Relaxed structures: amorphous La49Si23Zr16Sc12 oxide

A learned potential made each cell by melting and quenching, and DFT then relaxed it at 0 K.

A cell of the glass, with its volume free (La18O63Sc4Si9Zr6), relaxed in r2SCAN+rVV10:
100
Lattice="11.2622 0 0 0 11.2622 0 0 0 11.2622" pbc="T T T"
O 3.766 2.213 0.177
O 2.067 4.17 0.231
O 0.224 6.097 0.2
La 7.451 8.214 0.202
O 0.322 0.668 0.331
Si 8.454 2.605 0.448
Si 3.615 3.781 0.522
O 9.689 3.648 0.716
O 7.008 3.343 0.752
La 4.097 0.007 0.875
O 3.186 8.689 0.867
O 5.208 7.011 0.954
Sc 1.179 7.734 1.126
O 8.669 1.163 1.166
Zr 6.101 5.135 1.222
O 7.929 6.175 1.557
O 5.711 9.476 1.569
Si 4.567 8.296 1.715
O 8.818 9.337 1.717
O 4.21 4.225 1.965
La 0.297 4.554 2.009
O 0.189 9.047 2.34
La 0.229 0.526 2.526
O 1.792 6.489 2.498
O 5.4 0.907 2.628
O 2.476 11.225 2.718
Si 9.881 8.932 2.896
La 7.415 11.186 2.884
O 6.022 5.554 3.318
O 4.183 8.122 3.281
O 1.694 2.977 3.414
O 9.619 7.452 3.496
O 8.301 4.111 3.597
Zr 7.986 6.134 3.564
O 10.359 2.363 3.657
La 3.523 5.69 3.87
O 9.779 10.192 3.931
La 3.792 1.491 4.137
O 11.097 5.019 4.239
La 2.042 9.204 4.273
Si 9.037 2.927 4.406
O 7.898 1.793 4.739
O 7.169 7.743 4.739
Zr 0.624 3.381 5.042
O 6.953 10.493 5.067
O 4.126 3.881 5.267
O 3.649 10.537 5.319
O 0.811 11.146 5.263
La 5.216 8.862 5.583
O 3.339 7.312 5.675
O 9.544 3.559 5.832
La 6.354 3.851 5.814
O 8.037 5.696 5.82
O 0.657 8.184 6.032
O 2.303 1.995 6.096
O 5.326 1.543 6.165
O 1.609 4.786 6.209
Si 7.639 7.225 6.232
Zr 7.114 0.63 6.447
La 10.499 5.957 6.419
La 10.17 9.88 6.406
Si 1.089 0.924 6.479
O 11.125 1.967 6.523
O 9.002 7.87 6.784
Zr 3.182 3.698 7.226
O 6.359 7.346 7.198
Sc 2.134 7.496 7.235
O 8.915 0.446 7.439
O 7.363 2.605 7.542
La 3.79 0.073 7.686
O 6.145 10.405 7.704
Zr 9.476 2.592 7.828
O 5.011 4.497 7.796
O 1.412 0.25 7.874
O 3.139 9.027 7.894
O 9.755 4.559 8.294
O 3.7 2.224 8.534
O 0.257 6.891 8.6
O 1.798 4.045 8.728
O 10.612 9.533 8.704
La 5.234 6.469 9.103
O 10.731 1.853 9.191
O 2.929 6.791 9.28
Si 6.22 10.254 9.355
Si 10.946 8.177 9.508
La 5.868 2.73 9.567
O 5.616 0.403 9.902
La 1.646 1.804 9.946
Sc 1.524 5.552 9.899
Sc 2.961 8.975 9.921
O 5.296 8.97 9.852
O 7.697 10.026 9.955
O 8.318 2.363 10.07
O 2.945 10.904 10.078
La 9.735 0.068 10.199
O 9.599 7.74 10.322
La 9.29 5.373 10.364
O 7.009 5.897 10.426
O 0.976 8.543 10.477
O 4.689 4.573 10.801

A cell of the glass, with its volume free (La19O64Sc5Si8Zr6), relaxed in r2SCAN+rVV10:
102
Lattice="11.3951 0 0 0 11.3951 0 0 0 11.3951" pbc="T T T"
Si 9.817 10.768 0.011
O 10.98 9.625 0.11
Si 2.354 2.088 0.193
O 6.365 2.511 0.164
O 0.947 1.331 0.391
La 8.098 4.457 0.352
O 4.639 6.522 0.354
O 7.568 6.805 0.473
O 2.299 3.677 0.558
Si 7.081 9.837 0.66
O 3.636 1.347 0.869
La 9.868 7.501 0.901
O 6.271 11.204 0.863
La 2.357 7.024 1.277
O 9.531 0.141 1.38
O 10.111 3.403 1.758
O 0.123 5.693 1.754
O 7.587 9.118 2.018
O 6.18 4.842 2.144
La 5.442 1.223 2.38
La 11.128 1.299 2.42
O 9.031 5.707 2.384
La 5.931 7.279 2.368
Si 10.415 4.802 2.553
O 1.483 8.326 2.914
O 7.157 2.635 3.185
O 3.595 6.317 3.315
O 4.283 8.925 3.267
Si 6.257 3.96 3.508
O 10.218 8.268 3.509
O 3.578 0.168 3.685
O 0.127 10.589 3.71
Si 0.277 8.967 3.778
O 4.735 3.459 3.881
O 5.979 10.851 4.084
O 10.456 4.532 4.171
La 8.204 9.894 4.184
Si 4.456 10.274 4.164
O 9.272 0.469 4.536
Sc 2.908 7.874 4.633
O 7.114 7.858 4.567
O 2.09 3.83 4.747
O 0.189 1.748 4.805
O 6.932 4.642 4.824
Zr 3.613 5.036 4.887
La 8.755 6.282 4.902
La 8.695 2.557 5.007
La 2.533 1.664 5.229
O 1.003 8.758 5.265
O 3.903 9.722 5.647
O 1.937 6.282 5.732
Zr 10.966 11.362 5.703
O 4.377 6.879 5.825
La 0.332 4.463 6.315
O 10.102 9.57 6.337
O 10.263 6.598 6.597
O 1.383 11.376 6.723
O 9.287 3.914 6.836
O 4.235 4.238 6.84
La 6.096 8.209 6.82
O 7.123 10.392 6.829
O 7.239 2.082 6.897
Zr 0.2 7.983 7.019
O 3.986 1.075 7.117
O 7.661 6.311 7.126
O 10.078 0.879 7.336
O 1.715 2.745 7.381
Sc 6.002 0.515 7.549
La 6.616 4.333 7.52
Zr 2.992 10.354 7.547
O 2.016 8.543 7.937
La 3.112 6.374 7.952
Sc 9.256 2.513 8.226
O 0.749 5.996 8.233
Zr 3.475 2.9 8.269
La 8.827 10.172 8.429
Sc 9.214 6.728 8.534
O 4.749 10.349 8.487
O 4.997 7.414 8.704
O 10.597 8.435 8.754
La 0.614 1.094 9.015
O 5.389 2.601 9.124
O 10.891 3.128 9.133
O 7.753 8.048 9.051
O 6.936 0.574 9.431
O 3.141 4.577 9.441
O 2.092 10.676 9.373
O 7.941 3.035 9.624
O 10.021 0.205 10.031
O 2.699 1.95 9.967
Si 6.678 2.068 10.02
O 6.37 5.163 9.966
Sc 1.043 8.914 10.165
La 0.501 4.868 10.297
O 9.609 5.761 10.287
Zr 6.243 7.157 10.279
La 4.1 10.583 10.801
O 0.711 7.136 10.98
O 8.421 9.881 11.089
La 4.577 4.271 11.34
O 2.69 8.926 11.321
O 5.895 8.938 11.373

A cell of the glass, with its volume free (La18O63Sc4Si9Zr6), relaxed in r2SCAN+rVV10:
100
Lattice="11.2988 0 0 0 11.2988 0 0 0 11.2988" pbc="T T T"
Sc 3.018 1.147 0.051
O 9.816 3.54 0.143
O 5.188 7.53 0.305
O 1.25 2.341 0.522
O 4.808 1.597 0.734
O 7.488 2.807 0.698
La 8.785 8.716 1.323
O 6.765 5.607 1.358
Si 0.198 5.85 1.421
O 2.502 8.976 1.405
O 10.864 9.874 1.477
O 2.763 4.162 1.693
O 10.125 6.637 1.712
Si 5.707 6.788 1.682
O 2.637 0.283 1.898
Si 1.424 3.267 1.857
La 5.282 3.554 1.851
O 6.974 10.783 1.886
O 0.07 4.255 2.068
Zr 9.057 3.349 2.189
La 4.751 9.972 2.226
O 10.138 1.623 2.291
O 4.378 6.121 2.32
O 1.347 6.469 2.418
O 6.343 8.018 2.559
Zr 1.094 9.721 2.72
O 1.605 2.505 3.286
O 7.456 2.54 3.252
O 4.947 0.811 3.594
O 9.105 4.629 3.628
Si 10.444 0.89 3.74
Sc 2.855 5.612 3.658
O 0.605 0.16 3.783
Zr 7.168 0.462 3.831
Zr 2.934 0.862 3.752
O 9.261 11.093 3.939
O 2.97 10.133 4.002
O 8.918 8.136 4.112
La 10.61 6.397 4.196
O 0.466 8.66 4.221
O 4.151 3.978 4.303
Sc 7.037 8.046 4.435
O 6.453 9.983 4.795
O 10.424 2.021 4.929
O 1.211 4.937 4.976
O 6.587 6.25 5.135
O 3.243 6.875 5.083
Sc 0.885 3.032 5.272
La 7.615 4.055 5.293
O 7.648 1.087 5.634
O 2.819 2.036 5.621
Si 4.061 3.176 5.717
La 9.942 9.472 5.861
La 2.216 9.053 5.953
O 5.431 2.476 6.133
O 9.306 5.691 6.217
O 0.006 7.343 6.466
O 0.414 10.775 6.72
La 5.013 6.414 6.756
O 3.638 4.212 6.933
La 6.009 0.268 6.989
O 0.674 2.963 7.219
La 1.755 5.774 7.24
Si 10.076 6.572 7.341
O 3.741 10.582 7.337
La 9.78 1.293 7.377
O 8.251 3.058 7.363
O 3.079 7.737 7.514
O 8.657 10.544 7.567
La 1.946 0.854 7.921
O 9.258 7.875 7.865
O 6.149 4.603 7.962
O 6.474 7.903 8.266
Si 7.093 3.373 8.407
O 10.874 5.637 8.396
O 6.09 2.219 8.939
La 4.446 8.891 9.028
Zr 8.045 9.156 9.043
Zr 4.223 3.835 9.118
O 4.439 6.164 9.15
O 6.36 10.434 9.139
O 11.291 1.345 9.22
O 2.365 4.645 9.362
O 3.243 2.04 9.485
La 0.31 3.754 9.705
O 7.917 4.104 9.677
O 8.675 1.632 9.95
La 6.622 6.152 10.106
O 2.468 8.34 10.233
O 8.081 7.819 10.626
Si 8.478 3.012 10.732
O 8.773 10.315 10.717
O 1.598 10.86 10.715
O 4.854 4.325 10.923
La 6.638 0.524 10.966
O 4.039 10.363 11.101
La 10.65 0.418 11.229
O 0.696 5.669 11.22
Si 2.536 9.616 11.196
La 3.034 6.171 11.258

A cell of the glass, with its volume free (La19O64Sc5Si8Zr6), relaxed in r2SCAN+rVV10:
102
Lattice="11.4558 0 0 0 11.4558 0 0 0 11.4558" pbc="T T T"
Si 1.893 6.563 0.073
O 4.246 2.903 0.343
O 2.154 4.998 0.401
Zr 7.269 7.89 0.448
Sc 8.352 10.963 0.393
Si 0.353 10.899 0.488
O 5.468 9.056 0.668
Sc 5.863 1.772 0.821
O 10.244 10.698 0.838
O 0.465 6.863 0.869
O 2.934 7.512 0.88
O 5.137 5.764 1.01
O 9.055 7.238 1.183
O 10.168 3.474 1.322
O 7.871 1.105 1.738
O 1.566 2.752 1.825
O 7.95 9.667 1.913
O 4.905 0.483 2.008
Sc 4.657 7.444 2.019
O 0.994 11.098 1.968
La 0.267 4.849 2.212
La 10.596 1.439 2.383
La 4.007 4.159 2.352
La 1.46 8.723 2.458
O 6.261 2.915 2.611
O 6.624 7.565 2.601
La 2.833 0.782 2.932
Si 7.459 1.924 3.112
Zr 8.833 8.107 3.068
O 3.781 9.034 3.093
La 5.908 10.219 3.11
O 10.809 8.2 3.522
O 8.82 2.61 3.637
O 2.196 5.2 3.709
O 4.422 6.334 3.862
O 3.559 2.711 4.198
O 9.904 11.381 4.198
O 6.953 0.883 4.289
O 0.648 1.533 4.303
O 1.638 10.276 4.332
O 8.759 6.505 4.422
O 11.174 4.844 4.572
O 7.716 8.998 4.625
Si 3 6.239 4.695
O 4.249 11.261 4.67
O 2.127 7.603 4.877
La 6.538 6.799 5.128
Sc 3.342 9.54 5.164
Zr 0.15 11.177 5.159
La 1.576 3.386 5.481
La 9.271 3.874 5.497
La 10.903 7.052 5.59
La 5.054 1.748 5.659
O 5.02 8.597 5.709
La 8.237 10.822 5.736
O 6.824 4.092 5.973
O 3.24 5.526 6.155
O 10.651 9.537 6.333
O 2.96 1.809 6.755
O 0.706 0.506 6.934
O 11.104 3.264 7.039
O 9.476 5.603 7.148
O 2.957 10.519 7.166
O 6.303 10.879 7.157
Si 2.285 0.54 7.47
Si 6.972 3.554 7.517
O 0.821 5.986 7.471
O 6.861 7.643 7.452
Zr 5.472 9.033 7.627
O 8.331 2.608 7.654
O 5.765 2.523 7.899
Si 10.217 9.6 7.935
O 9.205 10.912 7.961
Zr 2.742 6.195 8.117
O 3.726 7.921 8.179
O 9.614 8.154 8.346
Zr 10.936 4.791 8.353
O 7.054 4.801 8.543
Sc 8.176 6.544 8.616
La 10.886 1.118 8.945
La 7.068 0.807 9.007
O 11.418 9.917 8.978
O 2.104 0.736 9.064
O 3.355 4.707 9.164
La 2.442 9.645 9.549
O 5.141 9.782 9.552
O 11.267 3.339 9.807
O 9.772 5.727 9.824
O 1.71 7.011 9.961
O 8.971 1.085 10.384
La 5.399 4.734 10.395
O 7.093 6.615 10.395
La 10.446 8.02 10.744
O 6.797 2.85 10.772
O 8.277 9.214 10.757
La 2.049 2.717 10.936
La 8.987 3.576 10.924
O 0.496 0.82 11.137
Si 5.047 10.288 11.109
O 6.254 11.431 11.173
O 3.526 10.754 11.298
O 0.906 9.465 11.443

A cell of the glass, with its volume free (La18O63Sc4Si9Zr6), relaxed in r2SCAN+rVV10:
100
Lattice="11.2453 0 0 0 11.2453 0 0 0 11.2453" pbc="T T T"
O 6.454 6.08 0.009
O 8.644 10.295 0.052
O 3.395 2.555 0.169
O 3.708 5.326 0.391
La 2.386 9.42 0.619
Si 9.535 0.201 0.829
Zr 2.066 4.365 0.986
O 1.119 7.363 1.012
O 2.345 0.471 1.361
O 8.393 1.279 1.383
O 0.006 4.404 1.476
Si 3.342 1.737 1.588
O 6.977 8.34 1.612
La 4.897 6.854 1.695
La 6.273 10.739 1.698
O 9.536 7.867 1.933
O 4.328 9.251 1.861
La 6.62 3.293 1.959
O 10.487 11.047 2.087
O 4.809 1.474 2.179
O 8.844 4.042 2.159
O 2.474 2.815 2.485
O 2.234 5.497 2.684
Si 8.21 8.362 2.727
Si 10.343 4.08 2.801
O 5.718 5.11 2.959
O 1.825 9.311 3.099
La 0.503 7.415 3.211
O 8.265 9.908 3.283
O 10.772 2.643 3.407
La 1.023 0.274 3.612
La 9.025 1.066 3.932
O 7.018 2.156 3.854
O 10.618 5.272 3.895
Sc 3.877 9.542 3.864
O 7.822 7.443 3.998
O 5.661 10.464 3.976
La 2.377 4.124 4.522
O 4.224 7.762 4.738
O 3.067 11.076 4.878
La 6.522 5.734 5.059
La 5.656 1.035 5.319
O 10.436 10.91 5.348
O 1.528 6.554 5.401
O 1.201 1.848 5.497
O 10.318 7.829 5.663
La 8.251 9.207 5.667
O 4.093 5.188 5.797
O 3.761 2.467 5.948
Zr 10.475 5.861 5.868
O 7.788 0.359 6.199
O 9.863 2.33 6.161
O 8.714 5.166 6.17
O 0.571 4.252 6.298
Zr 3.253 6.982 6.255
Si 0.184 2.689 6.405
O 6.195 3.846 6.37
O 6.839 7.561 6.692
La 2.709 0.482 7.016
Zr 9.981 0.418 7.282
Zr 4.431 3.666 7.357
O 2.629 8.629 7.47
La 8.019 3.296 7.591
O 4.925 10.562 7.626
La 0.127 8.735 7.726
O 9.214 9.907 7.814
O 0.477 2.415 7.995
O 11.208 6.158 7.991
O 0.565 11.028 7.993
O 2.845 5.029 8.053
O 4.707 7.05 8.096
O 5.922 2.07 8.209
Si 6.372 7.272 8.19
Sc 1.073 4.379 8.633
O 8.86 1.395 8.689
O 3.298 2.215 8.66
O 6.95 5.798 8.738
O 9.033 7.338 8.707
Zr 4.079 9.17 8.823
La 7.061 11.138 8.822
O 9.629 4.478 9.027
Si 9.917 6.061 9.01
O 6.438 8.559 9.217
O 5.009 4.381 9.54
O 2.917 10.526 9.734
Sc 3.597 6.035 9.758
Sc 4.894 2.143 9.934
La 1.419 1.206 10.043
O 0.539 8.439 10.015
Si 6.448 4.971 10.093
O 1.577 5.878 10.19
O 0.919 3.434 10.48
O 7.282 3.65 10.527
O 3.758 7.931 10.513
O 10.342 6.319 10.634
O 5.766 0.521 10.687
Si 0.597 7.033 10.788
O 10.521 1.029 11.044
La 8.394 8.021 10.952
La 9.729 3.249 11.114

A cell of the glass, with its volume free (La17O61Sc5Si8Zr6), relaxed in r2SCAN+rVV10:
97
Lattice="11.2 0 0 0 11.2 0 0 0 11.2" pbc="T T T"
O 6.21 1.552 0.014
Si 7.613 0.79 0.183
O 6.505 6.171 0.414
O 8.766 1.85 0.62
Zr 10.426 3.167 0.773
La 0.705 8.209 0.821
O 3.255 8.923 0.796
La 6.822 3.856 0.877
O 9.712 9.452 0.911
Sc 4.67 7.451 0.99
O 0.896 10.935 1.198
O 0.997 3.837 1.381
O 9.128 4.523 1.443
La 8.464 7.049 1.388
Zr 2.975 4.294 1.492
O 7.473 10.996 1.502
O 3.257 6.342 1.88
O 2.943 2.242 1.974
O 4.876 3.8 2.212
La 10.031 11.027 2.418
O 6.136 7.744 2.502
La 2.824 10.378 2.585
O 10.649 2.146 2.685
O 10.338 7.304 2.785
Si 6.775 0.269 2.917
O 6.777 1.91 3.022
O 5.173 11.137 2.986
O 7.332 5.4 3.172
O 0.587 9.374 3.238
Zr 4.527 2.069 3.281
Sc 1.368 2.633 3.324
O 2.175 4.598 3.654
Si 6.396 6.619 3.673
Zr 2.973 6.583 3.933
O 2.573 0.958 4.033
Si 11.084 8.096 3.992
O 3.492 8.539 3.966
O 7.694 10.68 3.99
La 8.68 3.558 4.07
O 4.976 6.067 4.252
O 1.021 7.123 4.649
O 7.129 7.459 4.846
O 4.135 2.826 4.988
O 10.164 8.679 5.215
La 5.512 9.23 5.186
O 9.584 1.668 5.257
O 0.868 2.718 5.374
O 9.665 4.951 5.584
O 5.448 0.387 5.783
O 7.003 2.778 5.832
O 3.047 6.16 6.003
La 8.965 10.676 6.029
Si 10.942 1.814 6.136
La 0.735 5.1 6.13
La 5.13 4.489 6.155
O 0.247 0.295 6.413
La 2.953 1.032 6.404
Si 6.253 1.532 6.605
La 8.671 6.964 6.614
O 7.21 9.338 6.833
O 7.005 5.331 7.068
O 4.805 7.978 7.145
Si 3.62 6.921 7.332
La 0.653 9.152 7.335
O 2.657 10.182 7.391
O 7.464 0.858 7.522
O 10.603 2.635 7.515
O 10.942 6.852 7.55
O 5.16 2.286 7.563
La 8.253 3.565 8.134
O 4.215 5.581 8.124
O 9.613 9.626 8.1
O 2.401 7.48 8.241
O 2.42 2.176 8.337
O 1.236 4.801 8.516
Zr 6.977 10.21 8.633
O 8.829 5.772 8.784
Sc 0.735 2.861 9.018
O 5.201 10.82 9.098
La 6.36 6.32 9.295
Zr 10.77 5.934 9.398
La 3.444 9.405 9.523
O 6.687 3.953 9.735
Sc 2.784 5.745 9.671
O 7.469 8.558 9.721
La 4.338 2.021 9.771
O 0.705 9.937 10.011
O 10.41 3.959 10.05
Sc 9.401 9.297 10.088
O 8.164 11.113 10.139
O 4.288 7.173 10.258
O 2.758 0.329 10.582
O 0.315 1.513 10.557
O 3.449 4.149 10.74
O 1.233 6.426 10.694
O 10.025 7.41 10.656
Si 1.163 0.142 10.832
